Relaxed structures: amorphous Zr0.9Ba0.1O1.9 on GaN

The learned potential PET-MAD made the insulator by melting and quenching. DFT then relaxed each cell, the stacks only partly.

A periodic stack with two interfaces, and hydrogen caps where the channel is cut (Ba4Ga120H18N120O77Zr32), relaxed in r2SCAN:
371
Lattice="9.5674 5.5237 0 -9.5674 5.5237 0 0 0 45.5182" pbc="T T T"
Ga -3.23 5.504 0.021
Ga 4.775 8.265 0.043
Ga 4.738 2.737 0.051
Ga -6.492 5.527 0.089
Ga -0.039 5.514 0.36
N -0.016 1.817 0.635
N -4.847 4.604 0.643
N 1.572 4.59 0.626
N 4.738 4.589 0.637
N 7.936 4.603 0.619
N -0.048 7.371 0.629
N 3.148 7.375 0.644
N 3.139 1.857 0.677
N -1.635 4.576 0.658
N -3.205 7.345 0.651
N 6.373 7.328 0.666
N 1.523 10.098 0.674
Ga 0 1.833 2.567
Ga 3.182 1.847 2.603
Ga -4.797 4.601 2.591
Ga -1.619 4.586 2.63
Ga 1.615 4.587 2.611
Ga 4.783 4.604 2.58
Ga 7.97 4.614 2.567
Ga -3.189 7.365 2.592
Ga -0.005 7.393 2.614
Ga 3.183 7.37 2.58
Ga 6.381 7.354 2.59
Ga 1.58 10.125 2.595
N 0 0 3.237
N -4.784 2.762 3.237
N -1.595 2.762 3.237
N 1.595 2.762 3.237
N 4.784 2.762 3.237
N -6.378 5.524 3.237
N -3.189 5.524 3.237
N 0 5.524 3.237
N 3.189 5.524 3.237
N 6.378 5.524 3.237
N -1.595 8.286 3.237
N 1.595 8.286 3.237
Ga 0 0 5.194
Ga -4.784 2.762 5.194
Ga -1.595 2.762 5.194
Ga 1.595 2.762 5.194
Ga 4.784 2.762 5.194
Ga -6.378 5.524 5.194
Ga -3.189 5.524 5.194
Ga 0 5.524 5.194
Ga 3.189 5.524 5.194
Ga 6.378 5.524 5.194
Ga -1.595 8.286 5.194
Ga 1.595 8.286 5.194
N -3.189 1.841 5.835
N 0 1.841 5.835
N 3.189 1.841 5.835
N -7.973 4.603 5.835
N -4.784 4.603 5.835
N -1.595 4.603 5.835
N 1.595 4.603 5.835
N 4.784 4.603 5.835
N 7.973 4.603 5.835
N -3.189 7.365 5.835
N 0 7.365 5.835
N 3.189 7.365 5.835
Ga -3.189 1.841 7.791
Ga 0 1.841 7.791
Ga 3.189 1.841 7.791
Ga -7.973 4.603 7.791
Ga -4.784 4.603 7.791
Ga -1.595 4.603 7.791
Ga 1.595 4.603 7.791
Ga 4.784 4.603 7.791
Ga 7.973 4.603 7.791
Ga -3.189 7.365 7.791
Ga 0 7.365 7.791
Ga 3.189 7.365 7.791
N 0 0 8.432
N -4.784 2.762 8.432
N -1.595 2.762 8.432
N 1.595 2.762 8.432
N 4.784 2.762 8.432
N -6.378 5.524 8.432
N -3.189 5.524 8.432
N 0 5.524 8.432
N 3.189 5.524 8.432
N 6.378 5.524 8.432
N -1.595 8.286 8.432
N 1.595 8.286 8.432
Ga 0 0 10.389
Ga -4.784 2.762 10.389
Ga -1.595 2.762 10.389
Ga 1.595 2.762 10.389
Ga 4.784 2.762 10.389
Ga -6.378 5.524 10.389
Ga -3.189 5.524 10.389
Ga 0 5.524 10.389
Ga 3.189 5.524 10.389
Ga 6.378 5.524 10.389
Ga -1.595 8.286 10.389
Ga 1.595 8.286 10.389
N -3.189 1.841 11.029
N 0 1.841 11.029
N 3.189 1.841 11.029
N -7.973 4.603 11.029
N -4.784 4.603 11.029
N -1.595 4.603 11.029
N 1.595 4.603 11.029
N 4.784 4.603 11.029
N 7.973 4.603 11.029
N -3.189 7.365 11.029
N 0 7.365 11.029
N 3.189 7.365 11.029
H -3.189 1.841 12.049
H 0 1.841 12.049
H 3.189 1.841 12.049
H -7.973 4.603 12.049
H -1.595 4.603 12.049
H 4.784 4.603 12.049
H -3.189 7.365 12.049
H 0 7.365 12.049
H 3.189 7.365 12.049
H -3.189 1.841 16.009
H 0 1.841 16.009
H 3.189 1.841 16.009
H -7.973 4.603 16.009
H -1.595 4.603 16.009
H 4.784 4.603 16.009
H -3.189 7.365 16.009
H 0 7.365 16.009
H 3.189 7.365 16.009
N -3.189 1.841 17.029
N 0 1.841 17.029
N 3.189 1.841 17.029
N -7.973 4.603 17.029
N -4.784 4.603 17.029
N -1.595 4.603 17.029
N 1.595 4.603 17.029
N 4.784 4.603 17.029
N 7.973 4.603 17.029
N -3.189 7.365 17.029
N 0 7.365 17.029
N 3.189 7.365 17.029
Ga 0 0 17.669
Ga -4.784 2.762 17.669
Ga -1.595 2.762 17.669
Ga 1.595 2.762 17.669
Ga 4.784 2.762 17.669
Ga -6.378 5.524 17.669
Ga -3.189 5.524 17.669
Ga 0 5.524 17.669
Ga 3.189 5.524 17.669
Ga 6.378 5.524 17.669
Ga -1.595 8.286 17.669
Ga 1.595 8.286 17.669
N 0 0 19.626
N -4.784 2.762 19.626
N -1.595 2.762 19.626
N 1.595 2.762 19.626
N 4.784 2.762 19.626
N -6.378 5.524 19.626
N -3.189 5.524 19.626
N 0 5.524 19.626
N 3.189 5.524 19.626
N 6.378 5.524 19.626
N -1.595 8.286 19.626
N 1.595 8.286 19.626
Ga -3.189 1.841 20.266
Ga 0 1.841 20.266
Ga 3.189 1.841 20.266
Ga -7.973 4.603 20.266
Ga -4.784 4.603 20.266
Ga -1.595 4.603 20.266
Ga 1.595 4.603 20.266
Ga 4.784 4.603 20.266
Ga 7.973 4.603 20.266
Ga -3.189 7.365 20.266
Ga 0 7.365 20.266
Ga 3.189 7.365 20.266
N -3.189 1.841 22.223
N 0 1.841 22.223
N 3.189 1.841 22.223
N -7.973 4.603 22.223
N -4.784 4.603 22.223
N -1.595 4.603 22.223
N 1.595 4.603 22.223
N 4.784 4.603 22.223
N 7.973 4.603 22.223
N -3.189 7.365 22.223
N 0 7.365 22.223
N 3.189 7.365 22.223
Ga 0 0 22.863
Ga -4.784 2.762 22.863
Ga -1.595 2.762 22.863
Ga 1.595 2.762 22.863
Ga 4.784 2.762 22.863
Ga -6.378 5.524 22.863
Ga -3.189 5.524 22.863
Ga 0 5.524 22.863
Ga 3.189 5.524 22.863
Ga 6.378 5.524 22.863
Ga -1.595 8.286 22.863
Ga 1.595 8.286 22.863
N 0 0 24.82
N -4.784 2.762 24.82
N -1.595 2.762 24.82
N 1.595 2.762 24.82
N 4.784 2.762 24.82
N -6.378 5.524 24.82
N -3.189 5.524 24.82
N 0 5.524 24.82
N 3.189 5.524 24.82
N 6.378 5.524 24.82
N -1.595 8.286 24.82
N 1.595 8.286 24.82
Ga -4.783 4.604 25.444
Ga 0.004 7.364 25.445
Ga -3.181 1.842 25.468
Ga 0.004 1.843 25.502
Ga 3.192 1.849 25.457
Ga -7.975 4.608 25.457
Ga -1.589 4.597 25.454
Ga 1.603 4.602 25.46
Ga 4.792 4.609 25.473
Ga 7.979 4.61 25.468
Ga -3.187 7.371 25.464
Ga 3.194 7.363 25.466
N -3.151 1.856 27.41
N 3.224 1.872 27.391
N -7.95 4.618 27.393
N -4.757 4.615 27.378
N -1.56 4.6 27.387
N 1.642 4.611 27.396
N 4.833 4.627 27.424
N -3.157 7.386 27.427
N 0.039 7.371 27.379
N 3.228 7.365 27.428
N -1.553 10.145 27.409
N 0.037 1.852 27.491
Ga -4.734 2.785 28.007
Ga 4.803 2.788 28.036
Ga -6.34 5.54 28.008
Ga -3.152 5.517 27.977
Ga 0.036 5.538 28.015
Ga 3.225 5.512 28.049
Ga -1.532 8.308 28.003
Ga 1.622 8.304 27.996
Ga -1.583 2.783 28.093
Ga 1.66 2.793 28.075
Ga -9.53 5.508 28.096
Ga 6.427 5.543 28.094
O 0.11 5.368 29.808
O -3.147 5.526 29.822
O -6.438 5.696 29.797
O 1.669 8.276 29.845
O -4.733 2.848 29.869
O 4.888 2.877 29.904
O 3.338 5.515 29.926
O 6.694 5.67 29.887
O -1.43 8.255 29.855
O -1.62 2.841 29.978
O 1.771 2.865 29.963
O 0.101 10.952 29.991
Zr -3.076 7.379 30.878
Zr 3.265 7.378 30.9
Zr 0.109 3.882 31.036
Zr -7.734 6.395 31.044
Zr 7.959 6.375 31.187
Zr -3.423 3.92 31.256
Zr 0.117 8.815 31.303
Zr 3.687 3.899 31.398
O 0.119 1.888 31.897
O -1.534 4.449 32.111
O 3.109 2.002 32.24
O -7.856 4.703 32.172
O -3.701 5.862 32.189
O 1.63 7.601 32.215
O -2.893 2.063 32.282
O -5.253 3.078 32.308
O -1.482 7.662 32.267
O -4.097 8.641 32.331
O -1.179 10.188 32.269
O 1.638 4.454 32.364
O 3.923 5.819 32.383
Zr -6.659 4.007 33.71
Zr 1.799 6.098 33.738
Zr -5.021 6.865 33.721
Zr 5.276 6.961 33.698
Zr -2.381 9.099 33.704
Zr -1.805 5.714 33.754
O 6.257 5.309 34.074
O -4.902 4.918 34.234
O -0.047 6.528 34.259
Ba 1.012 2.619 34.446
O -3.071 7.207 34.465
O 3.345 7.319 34.501
O -7.019 6.051 34.712
O 1.418 8.941 34.791
O 4.008 2.9 34.857
O -1.704 4.33 35.031
O 1.837 4.848 35.269
O -1.216 9.33 35.27
O 5.594 7.454 35.681
Zr 0.312 8.643 36.335
O -5.865 3.903 36.648
Zr -6.694 5.671 36.677
Ba 7.436 5.956 36.715
Zr 3.799 7.443 36.666
Zr 4.308 3.244 36.768
O -3.3 9.093 36.915
O 1.621 7.092 36.992
O 1.022 10.404 36.99
O 2.167 2.895 37.134
Ba -2.979 4.754 37.2
O 3.8 5.276 37.22
Zr 1.577 5.025 37.304
O -5.064 6.723 37.276
O -0.101 4.129 37.958
O -0.709 9.133 38.295
O -0.333 1.103 38.582
O 4.514 7.408 38.571
O -7.243 6.356 38.78
Zr -2.709 8.971 38.841
Zr 0.895 2.572 38.907
O 4.665 3.159 39.046
O 6.247 5.317 39.028
O -2.509 6.847 38.98
O -4.672 4.845 39.237
Zr 0.728 10.386 39.162
O 2.248 4.674 39.279
Zr 4.243 5.408 39.463
O 2.26 9.152 39.509
Zr -5.296 6.693 39.556
Zr -5.5 3.176 40.139
Zr -1.91 6.611 40.84
O 0.766 2.488 40.911
O 3.396 6.772 40.924
O -2.067 8.895 41.016
O 0.511 10.523 41.178
O -1.781 4.715 41.298
O -6.467 6.665 41.317
O 5.845 7.632 41.276
O 4.8 4.65 41.385
O -3.901 7.099 41.352
O -0.095 7.191 41.438
O -4.952 4.319 41.804
Ba 1.314 4.955 41.852
Zr 1.251 1.178 42.398
Zr -2.979 3.543 42.468
Zr 6.057 3.533 42.476
Zr -0.086 8.996 42.453
Zr 4.634 6.453 42.563
Zr -5.097 6.058 42.758
O 1.439 2.749 43.636
O 6.089 5.268 43.637
O -1.751 8.467 43.636
O -0.006 10.975 43.612
O -1.636 2.824 43.697
O -3.362 5.327 43.715
O 3.116 5.692 43.68
O -4.716 7.978 43.742
O 1.269 8.339 43.678
O -6.779 5.761 43.791
O 5.018 8.054 43.775
Ga 9.533 5.51 45.445
Ga -1.605 2.707 45.488
Ga 1.553 2.736 45.45
Ga 3.162 5.542 45.486
Ga 6.337 5.505 45.481
Ga -1.653 8.297 45.492
Ga 1.575 8.291 45.463

A periodic stack with two interfaces, and hydrogen caps where the channel is cut (Ba4Ga120H18N120O77Zr32), relaxed in r2SCAN:
371
Lattice="9.5674 5.5237 0 -9.5674 5.5237 0 0 0 46.0692" pbc="T T T"
Ga 4.79 2.782 0.011
Ga -6.377 5.533 0.012
Ga -3.194 5.53 0.009
Ga -0.006 5.547 0.031
Ga 1.571 2.79 0.058
Ga 3.182 5.546 0.079
Ga 1.602 8.301 0.063
Ga -0.011 11.038 0.066
N -3.194 1.859 0.583
N -0.021 1.852 0.633
N 3.186 1.862 0.633
N -4.795 4.605 0.639
N -1.609 4.614 0.643
N 4.801 4.616 0.646
N 7.942 4.625 0.635
N -3.186 7.389 0.627
N -0.027 7.407 0.618
N -7.96 4.62 0.679
N 1.581 4.617 0.688
N 3.188 7.384 0.666
Ga -3.189 1.843 2.555
Ga -0.008 1.846 2.587
Ga 3.191 1.844 2.591
Ga -7.967 4.607 2.61
Ga -4.786 4.6 2.582
Ga -1.599 4.601 2.583
Ga 1.592 4.605 2.614
Ga 4.793 4.604 2.588
Ga 7.962 4.605 2.583
Ga -3.186 7.369 2.583
Ga -0.008 7.372 2.583
Ga 3.193 7.371 2.603
N 0 0 3.237
N -4.784 2.762 3.237
N -1.595 2.762 3.237
N 1.595 2.762 3.237
N 4.784 2.762 3.237
N -6.378 5.524 3.237
N -3.189 5.524 3.237
N 0 5.524 3.237
N 3.189 5.524 3.237
N 6.378 5.524 3.237
N -1.595 8.286 3.237
N 1.595 8.286 3.237
Ga 0 0 5.194
Ga -4.784 2.762 5.194
Ga -1.595 2.762 5.194
Ga 1.595 2.762 5.194
Ga 4.784 2.762 5.194
Ga -6.378 5.524 5.194
Ga -3.189 5.524 5.194
Ga 0 5.524 5.194
Ga 3.189 5.524 5.194
Ga 6.378 5.524 5.194
Ga -1.595 8.286 5.194
Ga 1.595 8.286 5.194
N -3.189 1.841 5.835
N 0 1.841 5.835
N 3.189 1.841 5.835
N -7.973 4.603 5.835
N -4.784 4.603 5.835
N -1.595 4.603 5.835
N 1.595 4.603 5.835
N 4.784 4.603 5.835
N 7.973 4.603 5.835
N -3.189 7.365 5.835
N 0 7.365 5.835
N 3.189 7.365 5.835
Ga -3.189 1.841 7.792
Ga 0 1.841 7.792
Ga 3.189 1.841 7.792
Ga -7.973 4.603 7.792
Ga -4.784 4.603 7.792
Ga -1.595 4.603 7.792
Ga 1.595 4.603 7.792
Ga 4.784 4.603 7.792
Ga 7.973 4.603 7.792
Ga -3.189 7.365 7.792
Ga 0 7.365 7.792
Ga 3.189 7.365 7.792
N 0 0 8.432
N -4.784 2.762 8.432
N -1.595 2.762 8.432
N 1.595 2.762 8.432
N 4.784 2.762 8.432
N -6.378 5.524 8.432
N -3.189 5.524 8.432
N 0 5.524 8.432
N 3.189 5.524 8.432
N 6.378 5.524 8.432
N -1.595 8.286 8.432
N 1.595 8.286 8.432
Ga 0 0 10.389
Ga -4.784 2.762 10.389
Ga -1.595 2.762 10.389
Ga 1.595 2.762 10.389
Ga 4.784 2.762 10.389
Ga -6.378 5.524 10.389
Ga -3.189 5.524 10.389
Ga 0 5.524 10.389
Ga 3.189 5.524 10.389
Ga 6.378 5.524 10.389
Ga -1.595 8.286 10.389
Ga 1.595 8.286 10.389
N -3.189 1.841 11.029
N 0 1.841 11.029
N 3.189 1.841 11.029
N -7.973 4.603 11.029
N -4.784 4.603 11.029
N -1.595 4.603 11.029
N 1.595 4.603 11.029
N 4.784 4.603 11.029
N 7.973 4.603 11.029
N -3.189 7.365 11.029
N 0 7.365 11.029
N 3.189 7.365 11.029
H -3.189 1.841 12.049
H 0 1.841 12.049
H 3.189 1.841 12.049
H -7.973 4.603 12.049
H -1.595 4.603 12.049
H 4.784 4.603 12.049
H -3.189 7.365 12.049
H 0 7.365 12.049
H 3.189 7.365 12.049
H -3.189 1.841 16.009
H 0 1.841 16.009
H 3.189 1.841 16.009
H -7.973 4.603 16.009
H -1.595 4.603 16.009
H 4.784 4.603 16.009
H -3.189 7.365 16.009
H 0 7.365 16.009
H 3.189 7.365 16.009
N -3.189 1.841 17.029
N 0 1.841 17.029
N 3.189 1.841 17.029
N -7.973 4.603 17.029
N -4.784 4.603 17.029
N -1.595 4.603 17.029
N 1.595 4.603 17.029
N 4.784 4.603 17.029
N 7.973 4.603 17.029
N -3.189 7.365 17.029
N 0 7.365 17.029
N 3.189 7.365 17.029
Ga 0 0 17.669
Ga -4.784 2.762 17.669
Ga -1.595 2.762 17.669
Ga 1.595 2.762 17.669
Ga 4.784 2.762 17.669
Ga -6.378 5.524 17.669
Ga -3.189 5.524 17.669
Ga 0 5.524 17.669
Ga 3.189 5.524 17.669
Ga 6.378 5.524 17.669
Ga -1.595 8.286 17.669
Ga 1.595 8.286 17.669
N 0 0 19.626
N -4.784 2.762 19.626
N -1.595 2.762 19.626
N 1.595 2.762 19.626
N 4.784 2.762 19.626
N -6.378 5.524 19.626
N -3.189 5.524 19.626
N 0 5.524 19.626
N 3.189 5.524 19.626
N 6.378 5.524 19.626
N -1.595 8.286 19.626
N 1.595 8.286 19.626
Ga -3.189 1.841 20.266
Ga 0 1.841 20.266
Ga 3.189 1.841 20.266
Ga -7.973 4.603 20.266
Ga -4.784 4.603 20.266
Ga -1.595 4.603 20.266
Ga 1.595 4.603 20.266
Ga 4.784 4.603 20.266
Ga 7.973 4.603 20.266
Ga -3.189 7.365 20.266
Ga 0 7.365 20.266
Ga 3.189 7.365 20.266
N -3.189 1.841 22.223
N 0 1.841 22.223
N 3.189 1.841 22.223
N -7.973 4.603 22.223
N -4.784 4.603 22.223
N -1.595 4.603 22.223
N 1.595 4.603 22.223
N 4.784 4.603 22.223
N 7.973 4.603 22.223
N -3.189 7.365 22.223
N 0 7.365 22.223
N 3.189 7.365 22.223
Ga 0 0 22.863
Ga -4.784 2.762 22.863
Ga -1.595 2.762 22.863
Ga 1.595 2.762 22.863
Ga 4.784 2.762 22.863
Ga -6.378 5.524 22.863
Ga -3.189 5.524 22.863
Ga 0 5.524 22.863
Ga 3.189 5.524 22.863
Ga 6.378 5.524 22.863
Ga -1.595 8.286 22.863
Ga 1.595 8.286 22.863
N 0 0 24.82
N -4.784 2.762 24.82
N -1.595 2.762 24.82
N 1.595 2.762 24.82
N 4.784 2.762 24.82
N -6.378 5.524 24.82
N -3.189 5.524 24.82
N 0 5.524 24.82
N 3.189 5.524 24.82
N 6.378 5.524 24.82
N -1.595 8.286 24.82
N 1.595 8.286 24.82
Ga -4.799 4.593 25.417
Ga -6.377 7.363 25.445
Ga -3.188 7.389 25.441
Ga 0.007 1.836 25.465
Ga -1.566 4.595 25.459
Ga 1.597 4.604 25.502
Ga 4.774 4.614 25.476
Ga 7.972 4.603 25.484
Ga 0.005 7.37 25.511
Ga 3.177 7.353 25.469
Ga 6.385 7.359 25.456
Ga 1.594 10.117 25.474
N -3.16 1.828 27.39
N 0.018 1.824 27.396
N -4.776 4.57 27.377
N 4.762 4.615 27.421
N -6.345 7.335 27.363
N 3.178 7.326 27.401
N -3.189 7.368 27.423
N -1.602 10.112 27.44
N 1.617 10.099 27.418
N -1.564 4.603 27.473
N 1.588 4.586 27.462
N 0.006 7.378 27.466
Ga -3.19 5.513 27.74
Ga -1.567 2.729 28.048
Ga 1.637 2.725 28.04
Ga 4.766 2.773 28.023
Ga -6.372 5.513 28.025
Ga 4.784 8.226 27.974
Ga 0.02 11.014 28.043
Ga 3.16 5.519 28.135
Ga 6.374 5.513 28.057
Ga -1.582 8.286 28.139
Ga 1.62 8.272 28.137
Ga 0.034 5.55 28.202
O 1.769 2.37 29.822
O 4.585 2.91 29.85
O 4.817 8.192 29.789
O -1.508 2.557 29.894
O -6.127 5.444 29.851
O -9.475 5.487 29.866
O 6.113 5.614 29.886
O -1.828 8.23 29.932
O 1.915 8.21 29.946
O 3.079 5.499 30.038
O 0.136 5.708 29.998
Zr 0.07 1.547 30.901
Zr 4.612 4.729 31.047
Zr -3.22 1.888 31.106
Zr -6.123 3.586 31.099
Zr -6.078 7.132 31.076
Zr 1.407 6.458 31.378
O -3.75 6.498 31.714
Zr -1.985 7.537 31.708
O -4.085 3.518 32
O -1.567 1.187 32.132
O 1.725 1.732 32.122
O 5.177 6.224 32.217
O 4.196 3.218 32.415
O -6.164 5.301 32.425
O -0.164 7.211 32.397
O 2.606 7.897 32.391
O 1.765 5.087 32.904
O -2.548 8.983 33.007
Zr -4.08 5.137 33.259
O 0.267 10.592 33.397
Zr -7.696 6.068 33.82
Zr 7.806 5.372 33.9
O -2.26 5.586 34.027
Zr 5.261 3.172 34.263
O -4.973 6.556 34.515
O 5.778 5.161 34.566
O 1.113 2.231 34.712
O -4.615 3.673 34.709
Zr 1.695 4.139 34.664
Ba 1.098 8.097 34.662
O -2.076 1.583 34.805
Zr 5.441 7.197 35.136
O 3.573 3.706 35.183
O -7.292 4.853 35.337
O 0.432 5.429 35.623
O -1.22 9.987 35.703
Zr -1.754 5.508 35.946
O 3.656 6.773 36.02
Zr -5.468 5.019 36.21
O -3.765 8.503 36.338
O -1.097 7.227 36.739
Ba -0.24 1.407 36.898
O -3.437 4.952 36.864
O 5.995 7.558 37.049
O 1.918 3.793 37.056
Zr 3.824 3.14 37.275
O -5.939 6.684 37.282
Zr -1.994 8.928 37.265
O -1.036 4.129 37.402
O -6.002 3.642 37.563
Zr 0.707 5.252 37.837
Zr 4.044 7.167 37.993
O 4.74 4.923 38.279
Zr -2.897 3.469 38.484
O -1.142 10.385 38.529
O 2.221 6.527 38.779
O -2.847 8.249 39.148
O 3.589 2.823 39.447
O -0.327 6.383 39.355
O 1.008 1.01 39.511
O -1.689 2.115 39.49
O -4.467 2.621 39.479
O 1.028 4.26 39.551
O -3.164 5.159 39.599
Ba -6.052 5.165 39.673
Zr 5.346 3.962 39.927
Zr 8.584 5.898 40.183
Zr 1.723 2.625 40.418
Zr -1.983 6.428 40.541
Zr 1.357 6.252 40.722
O 6.545 5.399 40.829
O 2.728 7.487 41.597
O -1.47 4.815 41.722
O -0.11 7.288 41.714
O -3.303 7.539 41.815
O 0.183 1.974 41.868
O 4.631 4.226 41.881
O 1.628 4.488 41.943
O -1.086 10.074 41.925
O 2.965 1.838 42.024
O -5.035 4.66 42.02
Ba -3.253 2.484 42.068
O 1.59 10.103 42.132
Zr 6.573 4.152 42.781
Zr -4.633 6.404 43.03
Zr 0.039 8.812 43.018
Zr 3.183 8.919 42.962
Zr 1.375 0.843 43.144
Zr -0.261 4.027 43.082
Zr 3.173 3.878 43.222
O 6.357 5.49 44.132
O -1.655 8.56 44.134
O 1.557 2.769 44.228
O 4.745 2.765 44.182
O -1.504 2.903 44.159
O -6.409 5.616 44.195
O 4.599 8.293 44.19
O 0.03 5.482 44.293
O -3.411 5.669 44.276
O 1.624 8.406 44.275
O 0.139 10.883 44.313
O 3.208 5.389 44.351
Ga -4.797 2.769 46.018
Ga -1.605 2.787 45.997
Ga 6.363 5.551 45.995
Ga -1.624 8.325 46.025
